Relaxed structures: Fd-3m YRh2(111) on Fm-3m YSb(100)

5 cells of YRh2(111) on 6 of YSb(100), with [1-21] along [011]; the film is strained by −0.7% and −4.4% in the plane and +2.5% along its normal. The learned potential PET-MAD placed the film on the substrate, for up to three pairs of terminations. DFT then relaxed up to 6 Å on each side of the interface, with the rest of the substrate held and the rest of the film rigid, and the same atoms of each slab alone.

The interface (60 Rh, 24 Sb and 54 Y atoms), relaxed in r2SCAN+rVV10:
138
Lattice="-8.7574 0 0 -4.3787 -13.136 0 0 0 38.4" pbc="T T F"
Sb -8.76 -13.128 7.156
Sb -4.381 -13.128 7.156
Sb -8.76 -8.75 7.156
Sb -4.381 -8.75 7.156
Sb -8.76 -4.371 7.156
Sb -4.381 -4.371 7.156
Y -10.95 -10.938 7.405
Y -6.572 -10.938 7.405
Y -6.572 -6.559 7.405
Y -2.193 -6.559 7.405
Y -6.572 -2.181 7.405
Y -2.193 -2.181 7.405
Y -8.757 -13.13 10.314
Y -4.378 -13.13 10.314
Y -8.757 -8.751 10.314
Y -4.378 -8.751 10.314
Y -8.757 -4.372 10.314
Y -4.378 -4.372 10.314
Sb -10.948 -10.94 10.394
Sb -6.569 -10.94 10.394
Sb -6.569 -6.561 10.394
Sb -2.191 -6.561 10.394
Sb -6.569 -2.183 10.394
Sb -2.191 -2.183 10.394
Sb -8.755 -8.748 13.321
Sb -8.768 -13.129 13.414
Y -10.971 -10.936 13.417
Y -2.211 -6.561 13.431
Sb -8.769 -4.368 13.428
Sb -4.393 -13.128 13.482
Y -6.558 -10.948 13.459
Sb -4.402 -8.748 13.464
Y -6.559 -6.547 13.461
Sb -4.39 -4.371 13.483
Y -6.576 -2.179 13.477
Y -2.196 -2.183 13.479
Y -8.813 -8.749 16.278
Y -8.894 -13.085 16.461
Sb -10.971 -10.827 16.478
Sb -10.965 -6.671 16.52
Y -8.889 -4.395 16.489
Y -4.425 -13.055 16.613
Sb -6.678 -10.89 16.64
Y -4.411 -8.753 16.567
Sb -6.669 -6.606 16.635
Y -4.436 -4.421 16.611
Sb -6.621 -2.165 16.626
Sb -2.246 -2.166 16.631
Rh -10.131 -8.664 18.695
Rh -1.246 -3.356 18.837
Rh -5.641 -0.888 18.824
Rh -5.472 -11.338 18.874
Rh -5.492 -6.033 18.87
Y -7.027 -8.684 19.26
Y -11.314 -11.391 19.379
Y -2.559 -5.961 19.389
Y -6.969 -3.477 19.383
Y -2.595 -0.76 19.371
Rh -9.144 -12.605 20.945
Rh -9.16 -10.008 20.854
Rh -9.165 -7.34 20.857
Rh -4.762 -12.634 21.035
Rh -4.75 -9.97 20.973
Rh -4.742 -7.378 20.981
Rh -9.133 -4.744 20.973
Rh -4.773 -4.715 21.023
Rh -9.145 -2.095 21.004
Rh -4.759 -2.119 21.007
Rh -6.941 -11.291 21.111
Rh -6.94 -6.077 21.124
Rh -11.303 -8.684 21.191
Rh -2.557 -3.43 21.188
Rh -6.936 -0.798 21.188
Y -11.361 -11.3 22.636
Y -7.007 -8.682 22.553
Y -2.607 -6.057 22.64
Y -7 -3.435 22.64
Y -2.623 -0.784 22.632
Rh -8.498 -11.279 23.21
Rh -4.129 -8.681 23.239
Rh -8.498 -6.091 23.214
Rh -4.124 -3.411 23.253
Rh -8.502 -0.814 23.254
Y -5.58 -11.292 23.774
Y -9.945 -8.681 23.77
Y -5.581 -6.072 23.775
Y -1.2 -3.428 23.785
Y -5.577 -0.796 23.783
Rh -12.177 -12.619 25.42
Rh -7.797 -12.618 25.424
Rh -9.987 -11.306 25.421
Rh -7.798 -9.992 25.42
Rh -3.418 -9.991 25.424
Rh -5.608 -8.679 25.421
Rh -7.797 -7.364 25.424
Rh -3.419 -7.365 25.42
Rh -9.987 -6.051 25.421
Rh -7.798 -4.737 25.42
Rh -3.418 -4.737 25.424
Rh -5.608 -3.424 25.421
Rh -7.797 -2.109 25.424
Rh -3.419 -2.11 25.42
Rh -1.229 -0.797 25.421
Y -5.611 -11.305 27.044
Y -9.989 -8.677 27.044
Y -5.611 -6.05 27.044
Y -1.232 -3.423 27.044
Y -5.611 -0.796 27.044
Rh -11.472 -11.307 27.693
Rh -7.093 -8.68 27.693
Rh -2.715 -6.053 27.693
Rh -7.093 -3.425 27.693
Rh -2.715 -0.798 27.693
Y -8.558 -11.305 28.093
Y -4.18 -8.678 28.093
Y -8.558 -6.05 28.093
Y -4.18 -3.423 28.093
Y -8.558 -0.796 28.093
Rh -10.737 -12.641 29.812
Rh -6.358 -12.607 29.814
Rh -4.193 -11.314 29.848
Rh -10.737 -9.98 29.814
Rh -6.358 -10.014 29.812
Rh -8.572 -8.687 29.848
Rh -10.737 -7.386 29.812
Rh -6.358 -7.353 29.814
Rh -4.193 -6.06 29.848
Rh -6.358 -4.759 29.812
Rh -1.98 -4.725 29.814
Rh -8.572 -3.432 29.848
Rh -6.358 -2.098 29.814
Rh -1.979 -2.132 29.812
Rh -4.193 -0.805 29.848
Y -8.548 -11.311 31.263
Y -4.169 -8.684 31.263
Y -8.548 -6.057 31.263
Y -4.169 -3.43 31.263
Y -8.548 -0.803 31.263

The strained slab of Fd-3m YRh2(111) alone (60 Rh and 30 Y atoms), relaxed in r2SCAN+rVV10:
90
Lattice="-8.7574 0 0 -4.3787 -13.136 0 0 0 25.6" pbc="T T F"
Rh -5.559 -11.301 6.634
Rh -9.937 -8.674 6.634
Rh -5.56 -6.047 6.634
Rh -1.181 -3.42 6.634
Rh -5.56 -0.792 6.634
Y -11.386 -11.302 7.032
Y -7.006 -8.674 7.033
Y -2.628 -6.048 7.032
Y -7.009 -3.42 7.032
Y -2.628 -0.793 7.032
Rh -7.037 -11.303 8.75
Rh -11.416 -8.675 8.749
Rh -4.84 -4.726 8.75
Rh -9.22 -12.608 8.75
Rh -4.836 -12.605 8.769
Rh -9.215 -9.978 8.769
Rh -4.841 -9.981 8.751
Rh -9.219 -7.354 8.751
Rh -4.837 -7.351 8.769
Rh -7.037 -6.047 8.75
Rh -9.216 -4.724 8.769
Rh -2.658 -3.421 8.75
Rh -9.219 -2.099 8.751
Rh -4.836 -2.097 8.768
Rh -7.037 -0.794 8.75
Y -11.418 -11.297 10.338
Y -7.039 -8.671 10.339
Y -2.661 -6.043 10.338
Y -7.039 -3.416 10.338
Y -2.66 -0.789 10.338
Rh -8.515 -11.299 10.943
Rh -4.136 -8.672 10.943
Rh -8.515 -6.045 10.943
Rh -4.137 -3.417 10.943
Rh -8.515 -0.79 10.943
Y -5.609 -11.298 11.484
Y -9.988 -8.67 11.484
Y -5.609 -6.043 11.483
Y -1.23 -3.416 11.484
Y -5.609 -0.789 11.483
Rh -12.185 -12.612 13.139
Rh -7.805 -12.612 13.143
Rh -9.995 -11.299 13.14
Rh -7.806 -9.985 13.139
Rh -3.426 -9.984 13.143
Rh -5.616 -8.672 13.14
Rh -7.805 -7.357 13.143
Rh -3.427 -7.358 13.139
Rh -9.995 -6.045 13.14
Rh -7.806 -4.731 13.139
Rh -3.426 -4.73 13.143
Rh -5.616 -3.418 13.14
Rh -7.805 -2.103 13.143
Rh -3.427 -2.104 13.139
Rh -1.237 -0.79 13.14
Y -5.619 -11.298 14.763
Y -9.997 -8.671 14.763
Y -5.619 -6.044 14.763
Y -1.24 -3.416 14.763
Y -5.619 -0.789 14.763
Rh -11.48 -11.3 15.412
Rh -7.101 -8.673 15.412
Rh -2.723 -6.046 15.412
Rh -7.102 -3.419 15.412
Rh -2.723 -0.792 15.412
Y -8.566 -11.298 15.812
Y -4.188 -8.671 15.812
Y -8.566 -6.044 15.812
Y -4.188 -3.417 15.812
Y -8.566 -0.789 15.812
Rh -10.745 -12.634 17.531
Rh -6.366 -12.601 17.533
Rh -10.745 -9.973 17.533
Rh -6.366 -10.007 17.531
Rh -10.745 -7.38 17.531
Rh -6.366 -7.346 17.533
Rh -6.366 -4.753 17.531
Rh -1.988 -4.719 17.533
Rh -6.366 -2.092 17.533
Rh -1.987 -2.126 17.531
Rh -4.201 -11.307 17.567
Rh -8.58 -8.68 17.567
Rh -4.201 -6.053 17.567
Rh -8.58 -3.426 17.567
Rh -4.201 -0.799 17.567
Y -8.556 -11.305 18.982
Y -4.177 -8.678 18.982
Y -8.556 -6.051 18.982
Y -4.177 -3.423 18.982
Y -8.556 -0.796 18.982

The interface (60 Rh, 24 Sb and 54 Y atoms), relaxed in r2SCAN+rVV10:
138
Lattice="-8.7574 0 0 -4.3787 -13.136 0 0 0 38.4" pbc="T T F"
Sb -8.76 -13.128 7.557
Sb -4.381 -13.128 7.557
Sb -8.76 -8.75 7.557
Sb -4.381 -8.75 7.557
Sb -8.76 -4.371 7.557
Sb -4.381 -4.371 7.557
Y -10.95 -10.938 7.806
Y -6.572 -10.938 7.806
Y -6.572 -6.559 7.806
Y -2.193 -6.559 7.806
Y -6.572 -2.181 7.806
Y -2.193 -2.181 7.806
Y -8.757 -13.13 10.715
Y -4.378 -13.13 10.715
Y -8.757 -8.751 10.715
Y -4.378 -8.751 10.715
Y -8.757 -4.372 10.715
Y -4.378 -4.372 10.715
Sb -10.948 -10.94 10.795
Sb -6.569 -10.94 10.795
Sb -6.569 -6.561 10.795
Sb -2.191 -6.561 10.795
Sb -6.569 -2.183 10.795
Sb -2.191 -2.183 10.795
Y -2.19 -6.554 13.748
Y -2.19 -2.191 13.747
Sb -13.102 -13.124 13.828
Sb -8.777 -13.125 13.835
Sb -8.723 -8.757 13.829
Sb -4.399 -8.756 13.836
Y -6.567 -10.958 13.88
Y -10.944 -10.923 13.876
Y -6.555 -6.555 13.895
Sb -8.716 -4.373 13.857
Sb -4.398 -4.373 13.915
Y -6.554 -2.191 13.896
Sb -10.874 -6.593 16.66
Sb -2.116 -2.155 16.659
Y -8.723 -8.739 16.867
Y -4.287 -8.723 16.889
Y -8.795 -4.374 16.93
Y -8.718 -0.012 16.865
Y -4.29 -0.025 16.887
Sb -6.572 -11.047 17.136
Sb -10.951 -10.841 17.116
Y -4.122 -4.371 17.128
Sb -6.526 -6.616 17.439
Sb -6.526 -2.131 17.424
Y -10.711 -6.92 19.544
Y -1.955 -1.802 19.54
Y -10.717 -12.391 19.644
Y -6.348 -9.448 19.636
Y -6.457 -4.36 19.637
Rh -7.781 -12.223 19.712
Rh -3.396 -9.634 19.716
Rh -7.882 -6.991 19.834
Rh -7.878 -1.721 19.826
Rh -3.517 -4.363 19.975
Y -4.974 -12.206 20.629
Y -9.345 -9.641 20.648
Y -4.899 -6.911 20.627
Y -4.901 -1.805 20.622
Y -9.341 -4.358 20.828
Rh -9.288 -12.252 22.087
Rh -11.498 -10.92 22.14
Rh -7.121 -10.918 22.129
Rh -4.912 -9.597 22.066
Rh -11.509 -8.299 22.104
Rh -9.307 -6.996 22.145
Rh -9.306 -1.713 22.14
Rh -2.751 -0.411 22.098
Rh -7.132 -8.278 22.163
Rh -7.131 -5.676 22.16
Rh -2.749 -5.659 22.234
Rh -4.929 -4.356 22.215
Rh -7.129 -3.025 22.165
Rh -2.749 -3.049 22.226
Rh -7.133 -0.426 22.154
Y -4.926 -12.222 23.851
Y -9.302 -9.613 23.861
Y -4.938 -6.99 23.857
Y -9.311 -4.349 23.941
Y -4.934 -1.712 23.855
Rh -10.755 -12.239 24.326
Rh -6.374 -9.609 24.325
Rh -10.781 -7.033 24.345
Rh -2.021 -1.678 24.343
Rh -6.419 -4.354 24.357
Y -7.874 -12.23 24.946
Y -3.495 -9.603 24.946
Y -7.873 -6.976 24.946
Y -3.495 -4.349 24.946
Y -7.873 -1.721 24.946
Rh -12.241 -12.234 26.594
Rh -10.072 -10.931 26.581
Rh -5.694 -10.911 26.585
Rh -7.863 -9.607 26.594
Rh -10.073 -8.283 26.585
Rh -5.693 -8.304 26.581
Rh -3.484 -6.98 26.594
Rh -10.072 -5.677 26.581
Rh -5.694 -5.656 26.585
Rh -7.863 -4.353 26.594
Rh -5.693 -3.05 26.581
Rh -1.316 -3.029 26.585
Rh -3.484 -1.725 26.594
Rh -5.694 -0.402 26.585
Rh -1.315 -0.422 26.581
Y -7.892 -12.235 28.259
Y -3.514 -9.608 28.259
Y -7.892 -6.981 28.259
Y -3.514 -4.353 28.259
Y -7.892 -1.726 28.259
Rh -4.979 -12.238 28.74
Rh -9.358 -9.611 28.74
Rh -4.979 -6.984 28.74
Rh -9.358 -4.356 28.74
Rh -4.979 -1.729 28.74
Y -10.839 -12.235 29.615
Y -6.461 -9.608 29.615
Y -10.839 -6.981 29.615
Y -6.461 -4.354 29.615
Y -2.082 -1.726 29.615
Rh -6.463 -12.239 30.871
Rh -8.65 -10.929 30.879
Rh -4.271 -10.909 30.868
Rh -10.842 -9.612 30.871
Rh -8.65 -8.282 30.868
Rh -4.271 -8.302 30.879
Rh -6.463 -6.985 30.871
Rh -8.65 -5.675 30.879
Rh -4.271 -5.655 30.868
Rh -2.085 -4.357 30.871
Rh -8.65 -3.028 30.868
Rh -4.272 -3.048 30.879
Rh -6.463 -1.73 30.871
Rh -8.65 -0.42 30.879
Rh -4.271 -0.401 30.868

The strained slab of Fd-3m YRh2(111) alone (60 Rh and 30 Y atoms), relaxed in r2SCAN+rVV10:
90
Lattice="-8.7574 0 0 -4.3787 -13.136 0 0 0 25.6" pbc="T T F"
Y -10.694 -12.238 6.981
Y -6.316 -9.61 6.981
Y -10.694 -6.983 6.981
Y -6.316 -4.356 6.981
Y -1.937 -1.729 6.981
Rh -7.799 -12.233 7.556
Rh -3.42 -9.606 7.556
Rh -7.799 -6.979 7.556
Rh -3.42 -4.352 7.556
Rh -7.799 -1.725 7.556
Y -4.916 -12.238 8.316
Y -9.294 -9.61 8.316
Y -4.916 -6.983 8.316
Y -9.294 -4.356 8.316
Y -4.916 -1.729 8.316
Rh -9.334 -12.235 9.716
Rh -4.956 -9.608 9.716
Rh -9.334 -6.98 9.716
Rh -4.956 -4.353 9.716
Rh -0.577 -1.726 9.716
Rh -11.524 -10.909 9.816
Rh -7.142 -10.938 9.818
Rh -11.521 -8.311 9.818
Rh -7.146 -8.282 9.816
Rh -7.142 -5.684 9.818
Rh -2.767 -5.655 9.816
Rh -2.763 -3.057 9.818
Rh -7.145 -3.028 9.816
Rh -7.142 -0.429 9.818
Rh -2.767 -0.401 9.816
Y -4.941 -12.232 11.515
Y -9.319 -9.605 11.515
Y -4.941 -6.978 11.515
Y -9.319 -4.35 11.515
Y -4.941 -1.723 11.515
Rh -10.767 -12.234 11.967
Rh -6.388 -9.607 11.967
Rh -10.767 -6.98 11.967
Rh -6.388 -4.353 11.967
Rh -2.01 -1.726 11.967
Y -7.875 -12.229 12.579
Y -3.496 -9.602 12.579
Y -7.875 -6.975 12.579
Y -3.496 -4.348 12.579
Y -7.875 -1.721 12.579
Rh -12.243 -12.234 14.227
Rh -10.073 -10.931 14.213
Rh -5.696 -10.91 14.218
Rh -7.864 -9.606 14.227
Rh -10.074 -8.283 14.218
Rh -5.695 -8.303 14.213
Rh -3.485 -6.979 14.227
Rh -10.073 -5.676 14.213
Rh -5.696 -5.655 14.218
Rh -7.864 -4.352 14.227
Rh -5.695 -3.049 14.213
Rh -1.317 -3.028 14.218
Rh -3.485 -1.725 14.227
Rh -5.695 -0.401 14.218
Rh -1.316 -0.422 14.213
Y -7.894 -12.234 15.891
Y -3.515 -9.607 15.891
Y -7.894 -6.98 15.891
Y -3.515 -4.353 15.891
Y -7.894 -1.726 15.891
Rh -4.981 -12.237 16.372
Rh -9.359 -9.61 16.372
Rh -4.981 -6.983 16.372
Rh -9.359 -4.356 16.372
Rh -4.981 -1.729 16.372
Y -10.841 -12.234 17.248
Y -6.462 -9.607 17.248
Y -10.841 -6.98 17.248
Y -6.462 -4.353 17.248
Y -2.083 -1.726 17.248
Rh -6.465 -12.238 18.503
Rh -8.652 -10.928 18.511
Rh -4.273 -10.909 18.5
Rh -10.843 -9.611 18.503
Rh -8.652 -8.281 18.5
Rh -4.273 -8.301 18.511
Rh -6.465 -6.984 18.503
Rh -8.652 -5.674 18.511
Rh -4.273 -5.654 18.5
Rh -2.086 -4.357 18.503
Rh -8.652 -3.027 18.5
Rh -4.273 -3.047 18.511
Rh -6.465 -1.73 18.503
Rh -8.652 -0.42 18.511
Rh -4.273 -0.4 18.5

The interface (60 Rh, 24 Sb and 54 Y atoms), relaxed in r2SCAN+rVV10:
138
Lattice="-8.7574 0 0 -4.3787 -13.136 0 0 0 38.4" pbc="T T F"
Sb -8.76 -13.128 6.883
Sb -4.381 -13.128 6.883
Sb -8.76 -8.75 6.883
Sb -4.381 -8.75 6.883
Sb -8.76 -4.371 6.883
Sb -4.381 -4.371 6.883
Y -10.95 -10.938 7.132
Y -6.572 -10.938 7.132
Y -6.572 -6.559 7.132
Y -2.193 -6.559 7.132
Y -6.572 -2.181 7.132
Y -2.193 -2.181 7.132
Y -8.757 -13.13 10.041
Y -4.378 -13.13 10.041
Y -8.757 -8.751 10.041
Y -4.378 -8.751 10.041
Y -8.757 -4.372 10.041
Y -4.378 -4.372 10.041
Sb -10.948 -10.94 10.121
Sb -6.569 -10.94 10.121
Sb -6.569 -6.561 10.121
Sb -2.191 -6.561 10.121
Sb -6.569 -2.183 10.121
Sb -2.191 -2.183 10.121
Y -6.567 -10.944 13.131
Sb -8.766 -8.748 13.139
Y -6.568 -6.555 13.127
Sb -8.765 -13.123 13.157
Sb -4.379 -13.126 13.162
Y -10.954 -10.932 13.213
Sb -4.378 -8.747 13.152
Y -2.196 -6.564 13.214
Sb -8.765 -4.375 13.154
Sb -4.378 -4.372 13.158
Y -6.571 -2.174 13.165
Y -2.192 -2.187 13.176
Y -8.753 -13.113 16.15
Y -8.749 -8.742 16.109
Y -4.398 -8.746 16.145
Y -8.749 -4.387 16.143
Y -4.395 -13.124 16.166
Sb -6.576 -10.928 16.21
Sb -6.573 -6.565 16.2
Y -4.397 -4.367 16.158
Sb -6.577 -2.177 16.304
Sb -2.194 -2.185 16.337
Sb -10.954 -10.926 16.539
Sb -2.197 -6.561 16.586
Y -10.919 -8.819 19.106
Y -2.155 -3.53 19.13
Y -6.533 -1.01 19.142
Y -6.522 -11.371 19.169
Y -6.516 -6.253 19.17
Rh -8.74 -12.764 20.547
Rh -4.357 -12.752 20.523
Rh -8.736 -4.865 20.53
Rh -8.763 -10.13 20.612
Rh -4.344 -10.12 20.639
Rh -8.76 -7.494 20.624
Rh -4.338 -7.517 20.61
Rh -4.366 -4.884 20.566
Rh -4.348 -2.265 20.622
Rh -8.745 -2.231 20.654
Rh -10.893 -11.474 20.821
Rh -6.522 -8.816 20.798
Rh -2.134 -6.162 20.822
Rh -6.516 -3.579 20.811
Rh -2.137 -0.908 20.814
Y -6.629 -11.45 22.328
Y -11.003 -8.819 22.31
Y -6.628 -6.19 22.329
Y -2.247 -3.568 22.315
Y -6.625 -0.935 22.32
Rh -12.519 -11.467 22.82
Rh -8.135 -8.826 22.822
Rh -3.762 -6.193 22.822
Rh -8.138 -3.583 22.817
Rh -3.762 -0.935 22.819
Y -5.209 -8.823 23.446
Y -5.21 -3.565 23.449
Y -9.594 -11.449 23.458
Y -9.594 -6.194 23.459
Y -0.834 -0.944 23.453
Rh -11.806 -12.764 25.034
Rh -7.429 -12.765 25.03
Rh -5.239 -11.452 25.031
Rh -11.807 -10.138 25.03
Rh -7.428 -10.137 25.034
Rh -9.617 -8.824 25.031
Rh -7.429 -7.51 25.03
Rh -3.049 -7.509 25.034
Rh -5.239 -6.197 25.031
Rh -7.428 -4.882 25.034
Rh -3.05 -4.883 25.03
Rh -9.617 -3.57 25.031
Rh -7.429 -2.256 25.03
Rh -3.049 -2.255 25.034
Rh -5.239 -0.943 25.031
Y -9.626 -11.451 26.703
Y -5.247 -8.824 26.703
Y -9.626 -6.196 26.703
Y -5.247 -3.569 26.703
Y -0.868 -0.942 26.703
Rh -6.721 -11.453 27.239
Rh -11.1 -8.826 27.239
Rh -6.721 -6.199 27.239
Rh -2.343 -3.572 27.239
Rh -6.721 -0.944 27.239
Y -3.821 -11.451 27.827
Y -8.2 -8.824 27.827
Y -3.821 -6.197 27.827
Y -8.2 -3.57 27.827
Y -3.821 -0.942 27.827
Rh -10.405 -12.769 29.454
Rh -6.016 -12.765 29.453
Rh -8.193 -11.467 29.458
Rh -10.394 -10.137 29.453
Rh -6.027 -10.142 29.454
Rh -3.815 -8.84 29.458
Rh -10.405 -7.514 29.454
Rh -6.016 -7.51 29.453
Rh -8.193 -6.213 29.458
Rh -6.027 -4.887 29.454
Rh -1.637 -4.883 29.453
Rh -3.815 -3.586 29.458
Rh -6.016 -2.256 29.453
Rh -1.648 -2.26 29.454
Rh -8.193 -0.959 29.458
Y -3.843 -11.457 31.12
Y -8.222 -8.829 31.12
Y -3.843 -6.202 31.12
Y -8.222 -3.575 31.12
Y -3.843 -0.948 31.12
Rh -9.669 -11.453 31.551
Rh -5.29 -8.826 31.551
Rh -9.669 -6.199 31.551
Rh -5.29 -3.572 31.551
Rh -0.912 -0.945 31.551

The strained slab of Fd-3m YRh2(111) alone (60 Rh and 30 Y atoms), relaxed in r2SCAN+rVV10:
90
Lattice="-8.7574 0 0 -4.3787 -13.136 0 0 0 25.6" pbc="T T F"
Y -6.74 -11.486 6.619
Y -11.118 -8.862 6.62
Y -6.74 -6.235 6.62
Y -2.361 -3.605 6.62
Y -6.74 -0.976 6.62
Rh -11.123 -11.527 7.915
Rh -6.744 -8.9 7.915
Rh -2.366 -6.274 7.913
Rh -6.745 -3.646 7.913
Rh -2.366 -1.019 7.914
Rh -4.615 -12.755 8.157
Rh -8.884 -12.705 8.167
Rh -8.994 -10.128 8.157
Rh -4.505 -10.078 8.167
Rh -8.884 -7.451 8.167
Rh -4.615 -7.5 8.157
Rh -8.994 -4.873 8.158
Rh -4.505 -4.824 8.167
Rh -8.884 -2.197 8.167
Rh -4.616 -2.246 8.157
Y -6.694 -11.434 9.777
Y -11.073 -8.807 9.777
Y -6.694 -6.18 9.777
Y -2.316 -3.553 9.777
Y -6.694 -0.925 9.777
Rh -12.501 -11.445 10.243
Rh -8.122 -8.818 10.243
Rh -3.744 -6.191 10.244
Rh -8.122 -3.563 10.244
Rh -3.743 -0.936 10.243
Y -9.622 -11.438 10.885
Y -5.244 -8.811 10.885
Y -9.622 -6.183 10.884
Y -5.244 -3.556 10.885
Y -0.865 -0.929 10.885
Rh -11.794 -12.754 12.464
Rh -7.417 -12.755 12.459
Rh -5.227 -11.442 12.461
Rh -11.795 -10.128 12.459
Rh -7.416 -10.127 12.464
Rh -9.605 -8.815 12.461
Rh -7.417 -7.501 12.459
Rh -3.037 -7.5 12.464
Rh -5.227 -6.187 12.461
Rh -7.416 -4.872 12.464
Rh -3.038 -4.873 12.459
Rh -9.605 -3.56 12.461
Rh -7.417 -2.246 12.459
Rh -3.037 -2.245 12.464
Rh -5.227 -0.933 12.461
Y -9.614 -11.441 14.133
Y -5.235 -8.814 14.133
Y -9.614 -6.187 14.133
Y -5.235 -3.559 14.133
Y -0.856 -0.932 14.133
Rh -6.709 -11.443 14.668
Rh -11.088 -8.816 14.668
Rh -6.709 -6.189 14.668
Rh -2.331 -3.562 14.668
Rh -6.709 -0.934 14.668
Y -12.566 -11.441 15.256
Y -8.188 -8.814 15.256
Y -3.809 -6.187 15.256
Y -8.188 -3.56 15.256
Y -3.809 -0.932 15.256
Rh -10.393 -12.759 16.883
Rh -6.004 -12.755 16.883
Rh -8.181 -11.457 16.887
Rh -10.382 -10.127 16.883
Rh -6.015 -10.132 16.883
Rh -3.803 -8.83 16.887
Rh -10.393 -7.504 16.883
Rh -6.004 -7.5 16.883
Rh -8.181 -6.203 16.887
Rh -6.015 -4.877 16.883
Rh -1.625 -4.873 16.883
Rh -3.803 -3.576 16.887
Rh -6.004 -2.246 16.883
Rh -1.636 -2.25 16.883
Rh -8.181 -0.949 16.887
Y -3.831 -11.447 18.55
Y -8.21 -8.819 18.55
Y -3.831 -6.192 18.55
Y -8.21 -3.565 18.55
Y -3.831 -0.938 18.55
Rh -9.657 -11.444 18.981
Rh -5.278 -8.816 18.981
Rh -9.657 -6.189 18.981
Rh -5.278 -3.562 18.981
Rh -0.9 -0.935 18.981
